Relaxed structures from a DFT study of Zn at the Σ7 (321)[-111] symmetric tilt grain boundary in fcc Cu

They can include metastable forms and reference structures, such as a clean host or a free molecule. Learned potentials proposed many of the starting structures, and made any amorphous part.

A periodic cell (Cu199Zn), relaxed in r2SCAN with the first 32 atoms held:
200
Lattice="8.2576 -3.8621 0 8.2576 7.7243 0 0 0 24.3917" pbc="T T T"
Cu 5.228 -0.902 0.662
Cu 3.164 2.96 0.662
Cu 9.357 2.96 0.662
Cu 7.293 6.822 0.662
Cu 3.298 0.558 1.048
Cu 9.491 0.558 1.048
Cu 7.427 4.42 1.048
Cu 13.62 4.42 1.048
Cu 9.492 -2.159 1.667
Cu 7.427 1.703 1.667
Cu 13.621 1.704 1.667
Cu 11.556 5.566 1.667
Cu 7.43 -0.774 1.836
Cu 5.365 3.088 1.836
Cu 11.559 3.088 1.836
Cu 9.494 6.95 1.836
Cu 4.968 -0.919 22.712
Cu 11.162 -0.919 22.712
Cu 9.097 2.943 22.712
Cu 15.29 2.943 22.712
Cu 6.919 -2.384 23.582
Cu 4.854 1.478 23.582
Cu 11.048 1.478 23.582
Cu 8.983 5.34 23.582
Cu 0.879 0.191 23.867
Cu 7.073 0.191 23.867
Cu 5.008 4.053 23.867
Cu 11.202 4.053 23.867
Cu 2.865 -1.233 23.986
Cu 9.059 -1.233 23.986
Cu 6.994 2.629 23.986
Cu 13.188 2.629 23.986
Cu 7.43 -3.179 2.498
Cu 5.366 0.683 2.498
Cu 11.559 0.683 2.498
Cu 9.494 4.545 2.498
Cu 5.384 -1.781 3.006
Cu 3.319 2.082 3.006
Cu 9.513 2.081 3.007
Cu 7.449 5.944 3.006
Cu 3.284 -0.413 3.414
Cu 9.478 -0.414 3.415
Cu 7.413 3.449 3.414
Cu 13.607 3.448 3.414
Cu 1.233 0.918 3.947
Cu 7.427 0.918 3.947
Cu 5.363 4.78 3.947
Cu 11.556 4.78 3.947
Cu 7.436 -1.531 4.378
Cu 5.371 2.33 4.378
Cu 11.564 2.33 4.378
Cu 9.5 6.192 4.377
Cu 5.354 -0.143 4.887
Cu 11.547 -0.143 4.888
Cu 9.483 3.719 4.886
Cu 15.676 3.719 4.886
Cu 3.296 1.23 5.367
Cu 9.489 1.23 5.368
Cu 7.425 5.092 5.367
Cu 13.618 5.092 5.366
Cu 3.291 -1.256 5.811
Cu 9.485 -1.255 5.813
Cu 7.42 2.607 5.811
Cu 13.613 2.606 5.812
Cu 1.229 0.111 6.313
Cu 7.423 0.111 6.314
Cu 5.358 3.973 6.314
Cu 11.552 3.973 6.314
Cu 7.415 -2.358 6.797
Cu 5.35 1.505 6.799
Cu 11.543 1.505 6.801
Cu 9.48 5.368 6.798
Cu 5.354 -0.962 7.26
Cu 3.29 2.901 7.263
Cu 9.484 2.901 7.261
Cu 7.418 6.762 7.26
Cu 3.291 0.393 7.751
Cu 9.485 0.393 7.754
Cu 7.42 4.256 7.751
Cu 13.613 4.256 7.75
Cu 9.476 -2.095 8.184
Cu 7.412 1.77 8.181
Cu 13.604 1.768 8.184
Cu 11.54 5.631 8.184
Cu 7.42 -0.727 8.707
Cu 5.356 3.14 8.713
Cu 11.55 3.141 8.713
Cu 9.483 7.002 8.71
Cu 7.391 -3.159 9.243
Cu 5.326 0.704 9.242
Cu 11.522 0.706 9.25
Cu 9.457 4.569 9.246
Cu 5.361 -1.763 9.595
Cu 3.299 2.098 9.596
Cu 9.493 2.101 9.593
Cu 7.427 5.961 9.593
Cu 3.274 -0.494 10.127
Cu 9.476 -0.498 10.132
Cu 7.41 3.367 10.128
Cu 13.602 3.366 10.127
Cu 1.207 0.922 10.514
Cu 7.407 0.918 10.502
Cu 5.34 4.789 10.516
Cu 11.53 4.789 10.515
Cu 7.516 -1.488 11.373
Cu 5.447 2.394 11.373
Cu 11.656 2.395 11.396
Cu 9.584 6.251 11.395
Cu 5.279 -0.193 11.666
Cu 11.499 -0.185 11.675
Cu 9.433 3.681 11.67
Cu 15.621 3.675 11.671
Cu 3.301 1.241 11.787
Cu 9.519 1.241 11.784
Cu 7.441 5.103 11.783
Cu 13.63 5.095 11.786
Cu 0.964 0.889 12.859
Zn 7.141 0.903 12.857
Cu 5.093 4.764 12.859
Cu 11.29 4.757 12.86
Cu 2.905 -0.563 13.239
Cu 9.108 -0.571 13.227
Cu 13.23 3.303 13.245
Cu 7.036 3.33 13.26
Cu 4.968 -1.707 13.867
Cu 2.904 2.155 13.87
Cu 9.106 2.172 13.866
Cu 7.034 6.022 13.865
Cu 7.029 -3.09 14.037
Cu 11.156 0.773 14.037
Cu 9.098 4.642 14.039
Cu 4.945 0.762 14.063
Cu 7.029 -0.692 14.716
Cu 4.964 3.181 14.702
Cu 11.165 3.181 14.703
Cu 9.095 7.041 14.702
Cu 9.072 -2.082 15.204
Cu 7.009 1.786 15.216
Cu 13.205 1.78 15.207
Cu 11.139 5.643 15.207
Cu 2.908 0.412 15.62
Cu 9.109 0.413 15.608
Cu 7.045 4.28 15.622
Cu 13.24 4.277 15.617
Cu 11.157 -0.918 16.149
Cu 9.095 2.947 16.15
Cu 15.288 2.944 16.149
Cu 4.962 -0.919 16.153
Cu 7.02 -2.334 16.587
Cu 4.952 1.533 16.584
Cu 11.148 1.532 16.577
Cu 9.086 5.396 16.582
Cu 0.841 0.144 17.091
Cu 7.034 0.145 17.094
Cu 4.97 4.006 17.09
Cu 11.165 4.007 17.09
Cu 2.898 -1.228 17.572
Cu 9.091 -1.227 17.567
Cu 7.027 2.636 17.574
Cu 13.221 2.634 17.569
Cu 2.901 1.257 18.015
Cu 9.095 1.257 18.01
Cu 7.032 5.12 18.015
Cu 13.224 5.119 18.015
Cu 4.961 -0.108 18.518
Cu 11.155 -0.108 18.514
Cu 9.092 3.755 18.516
Cu 15.284 3.752 18.518
Cu 7.033 -1.502 19.002
Cu 4.968 2.36 19.002
Cu 11.162 2.359 19
Cu 9.098 6.222 19.003
Cu 9.092 -2.897 19.464
Cu 7.028 0.965 19.465
Cu 13.222 0.965 19.463
Cu 11.158 4.827 19.464
Cu 2.896 -0.389 19.955
Cu 9.09 -0.389 19.952
Cu 7.026 3.473 19.956
Cu 13.219 3.472 19.954
Cu 4.969 -1.765 20.385
Cu 2.904 2.098 20.385
Cu 9.098 2.098 20.383
Cu 7.033 5.959 20.386
Cu 7.022 -3.135 20.913
Cu 4.958 0.727 20.914
Cu 11.151 0.727 20.911
Cu 9.087 4.589 20.913
Cu 7.049 -0.701 21.448
Cu 4.984 3.162 21.448
Cu 11.177 3.161 21.447
Cu 9.113 7.024 21.449
Cu 9.078 -2.093 21.795
Cu 7.014 1.768 21.796
Cu 13.207 1.768 21.795
Cu 11.143 5.63 21.796
Cu 2.9 0.501 22.331
Cu 9.094 0.5 22.329
Cu 7.03 4.363 22.331
Cu 13.223 4.363 22.33

A periodic cell (Cu199Zn), relaxed in r2SCAN with the first 32 atoms held:
200
Lattice="8.2576 -3.8621 0 8.2576 7.7243 0 0 0 24.3917" pbc="T T T"
Cu 5.228 -0.902 0.662
Cu 3.164 2.96 0.662
Cu 9.357 2.96 0.662
Cu 7.293 6.822 0.662
Cu 3.298 0.558 1.048
Cu 9.491 0.558 1.048
Cu 7.427 4.42 1.048
Cu 13.62 4.42 1.048
Cu 9.492 -2.159 1.667
Cu 7.427 1.703 1.667
Cu 13.621 1.704 1.667
Cu 11.556 5.566 1.667
Cu 7.43 -0.774 1.836
Cu 5.365 3.088 1.836
Cu 11.559 3.088 1.836
Cu 9.494 6.95 1.836
Cu 4.968 -0.919 22.712
Cu 11.162 -0.919 22.712
Cu 9.097 2.943 22.712
Cu 15.29 2.943 22.712
Cu 6.919 -2.384 23.582
Cu 4.854 1.478 23.582
Cu 11.048 1.478 23.582
Cu 8.983 5.34 23.582
Cu 0.879 0.191 23.867
Cu 7.073 0.191 23.867
Cu 5.008 4.053 23.867
Cu 11.202 4.053 23.867
Cu 2.865 -1.233 23.986
Cu 9.059 -1.233 23.986
Cu 6.994 2.629 23.986
Cu 13.188 2.629 23.986
Cu 7.431 -3.18 2.498
Cu 5.366 0.683 2.498
Cu 11.56 0.683 2.498
Cu 9.495 4.545 2.497
Cu 5.385 -1.781 3.006
Cu 3.321 2.082 3.007
Cu 9.514 2.081 3.006
Cu 7.45 5.943 3.006
Cu 3.286 -0.414 3.414
Cu 9.48 -0.414 3.414
Cu 7.416 3.448 3.414
Cu 13.609 3.447 3.415
Cu 1.236 0.917 3.947
Cu 7.43 0.917 3.947
Cu 5.365 4.779 3.948
Cu 11.558 4.779 3.946
Cu 7.439 -1.533 4.377
Cu 5.374 2.329 4.378
Cu 11.568 2.329 4.379
Cu 9.503 6.191 4.378
Cu 5.358 -0.144 4.887
Cu 11.551 -0.144 4.889
Cu 9.487 3.718 4.886
Cu 15.679 3.716 4.888
Cu 3.3 1.229 5.367
Cu 9.494 1.228 5.367
Cu 7.429 5.09 5.368
Cu 13.622 5.09 5.366
Cu 3.297 -1.257 5.81
Cu 9.489 -1.258 5.811
Cu 7.425 2.605 5.812
Cu 13.618 2.604 5.813
Cu 1.235 0.107 6.312
Cu 7.428 0.109 6.312
Cu 5.364 3.971 6.316
Cu 11.557 3.971 6.312
Cu 7.421 -2.36 6.797
Cu 5.356 1.504 6.8
Cu 11.549 1.503 6.802
Cu 9.485 5.365 6.798
Cu 5.361 -0.964 7.26
Cu 3.296 2.898 7.263
Cu 9.49 2.899 7.257
Cu 7.426 6.759 7.263
Cu 3.297 0.39 7.748
Cu 13.621 4.255 7.749
Cu 9.492 0.389 7.75
Cu 7.427 4.252 7.754
Cu 9.482 -2.099 8.182
Cu 7.417 1.764 8.184
Cu 13.613 1.765 8.186
Cu 11.549 5.629 8.181
Cu 7.427 -0.727 8.707
Cu 5.363 3.135 8.716
Cu 11.559 3.139 8.71
Cu 9.493 6.999 8.711
Cu 7.402 -3.16 9.245
Cu 5.331 0.699 9.243
Cu 11.533 0.7 9.248
Cu 9.467 4.565 9.243
Cu 5.371 -1.766 9.597
Cu 3.304 2.091 9.595
Cu 9.498 2.097 9.585
Cu 7.439 5.957 9.599
Cu 3.286 -0.498 10.127
Cu 9.478 -0.507 10.128
Cu 7.417 3.364 10.132
Cu 13.618 3.368 10.12
Cu 1.216 0.92 10.516
Cu 7.398 0.912 10.514
Cu 5.354 4.784 10.518
Cu 11.541 4.789 10.513
Cu 7.518 -1.483 11.39
Cu 5.465 2.377 11.386
Cu 11.685 2.404 11.388
Cu 9.591 6.254 11.392
Cu 5.299 -0.193 11.674
Cu 11.528 -0.198 11.67
Cu 9.444 3.693 11.666
Cu 15.628 3.674 11.673
Cu 3.314 1.233 11.789
Zn 9.531 1.245 11.795
Cu 7.451 5.1 11.792
Cu 13.635 5.092 11.788
Cu 0.965 0.897 12.86
Cu 7.14 0.897 12.868
Cu 13.355 0.909 12.864
Cu 11.292 4.762 12.861
Cu 2.901 -0.561 13.244
Cu 9.079 -0.566 13.249
Cu 7.025 3.305 13.244
Cu 13.228 3.309 13.255
Cu 4.965 -1.702 13.866
Cu 2.894 2.158 13.865
Cu 9.08 2.162 13.885
Cu 7.032 6.025 13.867
Cu 7.027 -3.084 14.035
Cu 4.951 0.772 14.042
Cu 11.154 0.768 14.049
Cu 9.09 4.638 14.034
Cu 7.02 -0.681 14.709
Cu 4.957 3.18 14.697
Cu 11.153 3.181 14.702
Cu 9.091 7.043 14.701
Cu 9.067 -2.082 15.21
Cu 6.997 1.782 15.212
Cu 13.198 1.782 15.209
Cu 11.133 5.644 15.207
Cu 2.907 0.415 15.616
Cu 9.099 0.413 15.621
Cu 7.039 4.276 15.612
Cu 13.232 4.279 15.617
Cu 4.957 -0.916 16.149
Cu 11.151 -0.917 16.147
Cu 15.282 2.947 16.147
Cu 9.088 2.948 16.157
Cu 7.014 -2.328 16.583
Cu 4.946 1.534 16.581
Cu 11.142 1.534 16.579
Cu 9.079 5.396 16.579
Cu 0.836 0.145 17.09
Cu 7.028 0.145 17.094
Cu 4.965 4.006 17.087
Cu 11.16 4.009 17.09
Cu 2.893 -1.226 17.569
Cu 9.086 -1.227 17.571
Cu 7.022 2.635 17.57
Cu 13.216 2.636 17.569
Cu 2.896 1.258 18.013
Cu 9.09 1.257 18.016
Cu 7.026 5.12 18.011
Cu 13.22 5.121 18.014
Cu 4.957 -0.107 18.516
Cu 11.151 -0.108 18.514
Cu 9.087 3.756 18.517
Cu 15.28 3.754 18.515
Cu 7.029 -1.502 19.003
Cu 4.965 2.36 19.001
Cu 11.158 2.36 19
Cu 9.094 6.222 19
Cu 9.089 -2.897 19.464
Cu 7.024 0.965 19.465
Cu 13.218 0.965 19.462
Cu 11.154 4.828 19.463
Cu 2.893 -0.389 19.954
Cu 9.087 -0.389 19.955
Cu 7.023 3.473 19.953
Cu 13.216 3.473 19.953
Cu 4.966 -1.764 20.385
Cu 2.902 2.098 20.384
Cu 9.095 2.098 20.385
Cu 7.031 5.96 20.383
Cu 7.02 -3.135 20.913
Cu 4.955 0.727 20.913
Cu 11.149 0.727 20.912
Cu 9.085 4.59 20.913
Cu 7.047 -0.7 21.448
Cu 4.983 3.162 21.447
Cu 11.176 3.162 21.447
Cu 9.111 7.024 21.447
Cu 9.076 -2.094 21.796
Cu 7.012 1.769 21.796
Cu 13.205 1.769 21.794
Cu 11.141 5.631 21.796
Cu 2.899 0.501 22.33
Cu 9.093 0.501 22.33
Cu 7.028 4.363 22.329
Cu 13.222 4.363 22.33

A periodic cell (Cu199Zn), relaxed in r2SCAN with the first 32 atoms held:
200
Lattice="8.2576 -3.8621 0 8.2576 7.7243 0 0 0 24.3917" pbc="T T T"
Cu 5.228 -0.902 0.662
Cu 3.164 2.96 0.662
Cu 9.357 2.96 0.662
Cu 7.293 6.822 0.662
Cu 3.298 0.558 1.048
Cu 9.491 0.558 1.048
Cu 7.427 4.42 1.048
Cu 13.62 4.42 1.048
Cu 9.492 -2.159 1.667
Cu 7.427 1.703 1.667
Cu 13.621 1.704 1.667
Cu 11.556 5.566 1.667
Cu 7.43 -0.774 1.836
Cu 5.365 3.088 1.836
Cu 11.559 3.088 1.836
Cu 9.494 6.95 1.836
Cu 4.968 -0.919 22.712
Cu 11.162 -0.919 22.712
Cu 9.097 2.943 22.712
Cu 15.29 2.943 22.712
Cu 6.919 -2.384 23.582
Cu 4.854 1.478 23.582
Cu 11.048 1.478 23.582
Cu 8.983 5.34 23.582
Cu 0.879 0.191 23.867
Cu 7.073 0.191 23.867
Cu 5.008 4.053 23.867
Cu 11.202 4.053 23.867
Cu 2.865 -1.233 23.986
Cu 9.059 -1.233 23.986
Cu 6.994 2.629 23.986
Cu 13.188 2.629 23.986
Cu 7.43 -3.18 2.498
Cu 5.366 0.683 2.498
Cu 11.559 0.683 2.498
Cu 9.495 4.545 2.498
Cu 5.385 -1.781 3.006
Cu 3.32 2.081 3.007
Cu 9.513 2.081 3.007
Cu 7.449 5.943 3.007
Cu 3.285 -0.414 3.415
Cu 9.479 -0.414 3.414
Cu 7.414 3.448 3.414
Cu 13.608 3.448 3.415
Cu 1.235 0.918 3.948
Cu 7.428 0.917 3.947
Cu 5.363 4.78 3.947
Cu 11.557 4.78 3.948
Cu 7.437 -1.532 4.378
Cu 5.372 2.33 4.378
Cu 11.565 2.33 4.378
Cu 9.501 6.193 4.379
Cu 5.355 -0.143 4.887
Cu 11.548 -0.143 4.888
Cu 9.484 3.72 4.887
Cu 15.678 3.719 4.888
Cu 3.297 1.229 5.368
Cu 9.491 1.229 5.367
Cu 7.426 5.091 5.367
Cu 13.62 5.092 5.368
Cu 3.293 -1.255 5.813
Cu 9.486 -1.256 5.813
Cu 7.422 2.606 5.81
Cu 13.615 2.606 5.812
Cu 1.232 0.111 6.316
Cu 7.424 0.11 6.313
Cu 5.36 3.972 6.314
Cu 11.554 3.973 6.315
Cu 7.418 -2.358 6.799
Cu 5.352 1.505 6.799
Cu 11.545 1.505 6.8
Cu 9.482 5.368 6.8
Cu 5.357 -0.962 7.262
Cu 3.292 2.9 7.263
Cu 9.486 2.901 7.259
Cu 7.422 6.762 7.261
Cu 3.294 0.393 7.754
Cu 9.486 0.392 7.753
Cu 7.422 4.254 7.751
Cu 13.617 4.255 7.752
Cu 9.479 -2.094 8.186
Cu 7.413 1.768 8.181
Cu 13.607 1.767 8.184
Cu 11.544 5.631 8.185
Cu 7.423 -0.725 8.709
Cu 5.358 3.139 8.713
Cu 11.553 3.14 8.712
Cu 9.489 7.002 8.714
Cu 7.398 -3.159 9.245
Cu 5.331 0.704 9.247
Cu 11.523 0.705 9.247
Cu 9.46 4.567 9.245
Cu 5.367 -1.765 9.597
Cu 3.302 2.098 9.599
Cu 9.494 2.101 9.588
Cu 7.43 5.96 9.592
Cu 3.285 -0.496 10.132
Cu 9.477 -0.496 10.133
Cu 7.41 3.365 10.129
Cu 13.607 3.366 10.128
Cu 1.217 0.923 10.517
Cu 7.41 0.922 10.506
Cu 5.341 4.786 10.513
Cu 11.536 4.787 10.515
Cu 7.52 -1.48 11.37
Cu 5.459 2.389 11.395
Cu 11.653 2.39 11.385
Cu 9.585 6.249 11.384
Cu 5.311 -0.187 11.669
Cu 11.496 -0.187 11.67
Cu 9.429 3.681 11.666
Cu 15.626 3.675 11.667
Cu 3.318 1.236 11.791
Cu 9.513 1.25 11.778
Cu 7.441 5.102 11.782
Cu 13.637 5.097 11.789
Cu 7.167 0.929 12.843
Cu 0.96 0.896 12.859
Cu 5.09 4.76 12.854
Cu 11.279 4.754 12.857
Cu 2.89 -0.564 13.237
Cu 9.113 -0.559 13.209
Cu 7.032 3.319 13.248
Cu 13.218 3.297 13.238
Cu 4.94 -1.714 13.866
Cu 2.9 2.163 13.864
Cu 9.098 2.168 13.859
Cu 7.024 6.011 13.864
Cu 7.016 -3.113 14.034
Cu 4.952 0.782 14.015
Cu 11.156 0.777 14.033
Cu 9.089 4.638 14.037
Zn 7.026 -0.688 14.667
Cu 4.963 3.182 14.697
Cu 11.156 3.18 14.702
Cu 9.084 7.039 14.7
Cu 9.078 -2.085 15.201
Cu 7.008 1.792 15.205
Cu 13.199 1.78 15.205
Cu 11.125 5.641 15.208
Cu 2.913 0.411 15.608
Cu 9.116 0.418 15.607
Cu 7.041 4.278 15.62
Cu 13.23 4.272 15.617
Cu 11.159 -0.918 16.146
Cu 9.092 2.945 16.147
Cu 15.283 2.941 16.148
Cu 4.953 -0.921 16.154
Cu 7.017 -2.336 16.584
Cu 4.953 1.532 16.576
Cu 11.15 1.533 16.579
Cu 9.079 5.394 16.584
Cu 0.84 0.143 17.087
Cu 7.036 0.148 17.097
Cu 4.971 4.006 17.088
Cu 11.162 4.006 17.091
Cu 2.894 -1.229 17.57
Cu 9.093 -1.228 17.565
Cu 7.027 2.634 17.57
Cu 13.22 2.634 17.57
Cu 2.901 1.256 18.009
Cu 9.096 1.258 18.011
Cu 7.029 5.119 18.016
Cu 13.222 5.118 18.016
Cu 4.962 -0.109 18.515
Cu 11.156 -0.109 18.513
Cu 9.09 3.754 18.517
Cu 15.284 3.751 18.516
Cu 7.033 -1.503 19
Cu 4.968 2.359 19
Cu 11.162 2.359 19.001
Cu 9.096 6.222 19.002
Cu 9.092 -2.897 19.462
Cu 7.028 0.966 19.467
Cu 13.221 0.964 19.463
Cu 11.156 4.827 19.465
Cu 2.896 -0.389 19.953
Cu 9.09 -0.39 19.951
Cu 7.025 3.472 19.954
Cu 13.218 3.472 19.954
Cu 4.968 -1.765 20.385
Cu 2.904 2.097 20.382
Cu 9.098 2.097 20.384
Cu 7.033 5.959 20.385
Cu 7.022 -3.136 20.912
Cu 4.957 0.727 20.912
Cu 11.151 0.726 20.911
Cu 9.086 4.589 20.913
Cu 7.049 -0.701 21.447
Cu 4.983 3.161 21.447
Cu 11.177 3.162 21.448
Cu 9.113 7.024 21.448
Cu 9.078 -2.093 21.794
Cu 7.013 1.769 21.797
Cu 13.206 1.768 21.795
Cu 11.142 5.631 21.796
Cu 2.9 0.501 22.329
Cu 9.094 0.5 22.329
Cu 7.029 4.362 22.329
Cu 13.222 4.363 22.33

A periodic cell (Cu199Zn), relaxed in r2SCAN with the first 32 atoms held:
200
Lattice="8.2576 -3.8621 0 8.2576 7.7243 0 0 0 24.3917" pbc="T T T"
Cu 5.228 -0.902 0.662
Cu 3.164 2.96 0.662
Cu 9.357 2.96 0.662
Cu 7.293 6.822 0.662
Cu 3.298 0.558 1.048
Cu 9.491 0.558 1.048
Cu 7.427 4.42 1.048
Cu 13.62 4.42 1.048
Cu 9.492 -2.159 1.667
Cu 7.427 1.703 1.667
Cu 13.621 1.704 1.667
Cu 11.556 5.566 1.667
Cu 7.43 -0.774 1.836
Cu 5.365 3.088 1.836
Cu 11.559 3.088 1.836
Cu 9.494 6.95 1.836
Cu 4.968 -0.919 22.712
Cu 11.162 -0.919 22.712
Cu 9.097 2.943 22.712
Cu 15.29 2.943 22.712
Cu 6.919 -2.384 23.582
Cu 4.854 1.478 23.582
Cu 11.048 1.478 23.582
Cu 8.983 5.34 23.582
Cu 0.879 0.191 23.867
Cu 7.073 0.191 23.867
Cu 5.008 4.053 23.867
Cu 11.202 4.053 23.867
Cu 2.865 -1.233 23.986
Cu 9.059 -1.233 23.986
Cu 6.994 2.629 23.986
Cu 13.188 2.629 23.986
Cu 7.43 -3.18 2.498
Cu 5.366 0.683 2.498
Cu 11.559 0.683 2.498
Cu 9.495 4.545 2.498
Cu 5.385 -1.781 3.006
Cu 3.32 2.082 3.006
Cu 9.514 2.081 3.007
Cu 7.449 5.943 3.006
Cu 3.286 -0.413 3.414
Cu 9.479 -0.413 3.416
Cu 7.415 3.448 3.414
Cu 13.607 3.448 3.415
Cu 1.235 0.918 3.947
Cu 7.429 0.918 3.947
Cu 5.364 4.779 3.947
Cu 11.557 4.779 3.947
Cu 7.437 -1.532 4.378
Cu 5.372 2.33 4.378
Cu 11.566 2.329 4.38
Cu 9.502 6.192 4.377
Cu 5.356 -0.143 4.887
Cu 11.549 -0.143 4.889
Cu 9.485 3.718 4.887
Cu 15.678 3.717 4.886
Cu 3.298 1.229 5.367
Cu 9.491 1.229 5.37
Cu 7.427 5.092 5.366
Cu 13.62 5.091 5.367
Cu 3.294 -1.257 5.811
Cu 9.487 -1.257 5.814
Cu 7.423 2.607 5.811
Cu 13.616 2.605 5.813
Cu 1.231 0.109 6.312
Cu 7.426 0.11 6.313
Cu 5.361 3.972 6.315
Cu 11.555 3.971 6.314
Cu 7.419 -2.361 6.795
Cu 5.352 1.504 6.798
Cu 11.548 1.503 6.803
Cu 9.484 5.366 6.797
Cu 5.356 -0.964 7.261
Cu 3.293 2.898 7.264
Cu 9.488 2.9 7.263
Cu 7.423 6.761 7.263
Cu 7.425 4.257 7.749
Cu 3.29 0.39 7.75
Cu 9.491 0.39 7.757
Cu 13.619 4.256 7.751
Cu 9.477 -2.099 8.186
Cu 7.414 1.769 8.181
Cu 13.61 1.767 8.186
Cu 11.543 5.628 8.185
Cu 7.423 -0.733 8.704
Cu 5.356 3.14 8.714
Cu 11.559 3.14 8.71
Cu 9.487 6.998 8.711
Cu 7.394 -3.16 9.249
Cu 5.317 0.7 9.241
Cu 9.462 4.568 9.246
Cu 11.526 0.702 9.251
Cu 5.363 -1.766 9.6
Cu 3.3 2.094 9.596
Cu 9.508 2.105 9.601
Cu 7.432 5.961 9.6
Cu 3.278 -0.5 10.133
Cu 9.483 -0.511 10.142
Cu 7.411 3.382 10.124
Cu 13.607 3.366 10.128
Cu 1.207 0.913 10.517
Zn 7.4 0.921 10.53
Cu 5.343 4.788 10.519
Cu 11.532 4.784 10.517
Cu 7.521 -1.497 11.417
Cu 5.45 2.398 11.423
Cu 11.659 2.392 11.392
Cu 9.585 6.245 11.398
Cu 5.285 -0.194 11.692
Cu 11.507 -0.186 11.673
Cu 9.434 3.675 11.676
Cu 15.623 3.669 11.677
Cu 3.304 1.239 11.787
Cu 9.532 1.237 11.8
Cu 7.444 5.097 11.793
Cu 13.628 5.091 11.79
Cu 0.967 0.894 12.862
Cu 7.151 0.897 12.886
Cu 5.098 4.761 12.864
Cu 11.288 4.76 12.862
Cu 2.904 -0.561 13.242
Cu 9.094 -0.563 13.245
Cu 13.224 3.3 13.247
Cu 7.035 3.307 13.254
Cu 4.967 -1.704 13.867
Cu 2.901 2.159 13.866
Cu 9.095 2.161 13.873
Cu 7.031 6.023 13.87
Cu 7.026 -3.087 14.034
Cu 11.154 0.773 14.036
Cu 9.091 4.637 14.039
Cu 4.955 0.771 14.05
Cu 7.025 -0.687 14.709
Cu 4.962 3.179 14.7
Cu 11.156 3.18 14.701
Cu 9.092 7.042 14.701
Cu 9.07 -2.083 15.207
Cu 7.005 1.783 15.216
Cu 13.199 1.78 15.208
Cu 11.136 5.644 15.207
Cu 2.909 0.414 15.615
Cu 9.103 0.413 15.614
Cu 7.04 4.278 15.618
Cu 13.235 4.276 15.615
Cu 11.154 -0.917 16.147
Cu 15.284 2.946 16.149
Cu 4.96 -0.918 16.15
Cu 9.09 2.947 16.151
Cu 7.016 -2.331 16.582
Cu 4.95 1.533 16.583
Cu 11.144 1.533 16.578
Cu 9.082 5.396 16.58
Cu 0.838 0.144 17.09
Cu 7.031 0.144 17.092
Cu 4.967 4.006 17.089
Cu 11.161 4.007 17.089
Cu 2.895 -1.227 17.569
Cu 9.089 -1.228 17.568
Cu 7.024 2.636 17.572
Cu 13.218 2.635 17.568
Cu 2.899 1.257 18.013
Cu 9.093 1.257 18.012
Cu 7.029 5.12 18.013
Cu 13.221 5.119 18.013
Cu 4.959 -0.108 18.517
Cu 11.153 -0.108 18.514
Cu 9.089 3.755 18.516
Cu 15.281 3.754 18.516
Cu 7.031 -1.503 19.002
Cu 4.966 2.36 19.002
Cu 11.16 2.36 19
Cu 9.096 6.222 19.002
Cu 9.091 -2.897 19.463
Cu 7.026 0.965 19.464
Cu 13.22 0.965 19.462
Cu 11.155 4.827 19.463
Cu 2.895 -0.389 19.954
Cu 9.088 -0.389 19.953
Cu 7.024 3.473 19.954
Cu 13.217 3.473 19.953
Cu 4.967 -1.765 20.385
Cu 2.903 2.098 20.384
Cu 9.096 2.098 20.384
Cu 7.032 5.96 20.384
Cu 7.021 -3.135 20.913
Cu 4.957 0.727 20.913
Cu 11.15 0.727 20.911
Cu 9.086 4.589 20.913
Cu 7.048 -0.7 21.448
Cu 4.983 3.162 21.447
Cu 11.177 3.162 21.447
Cu 9.112 7.024 21.448
Cu 9.077 -2.094 21.795
Cu 7.013 1.768 21.795
Cu 13.206 1.768 21.795
Cu 11.142 5.63 21.795
Cu 2.9 0.501 22.33
Cu 9.094 0.501 22.329
Cu 7.029 4.363 22.33
Cu 13.222 4.362 22.329
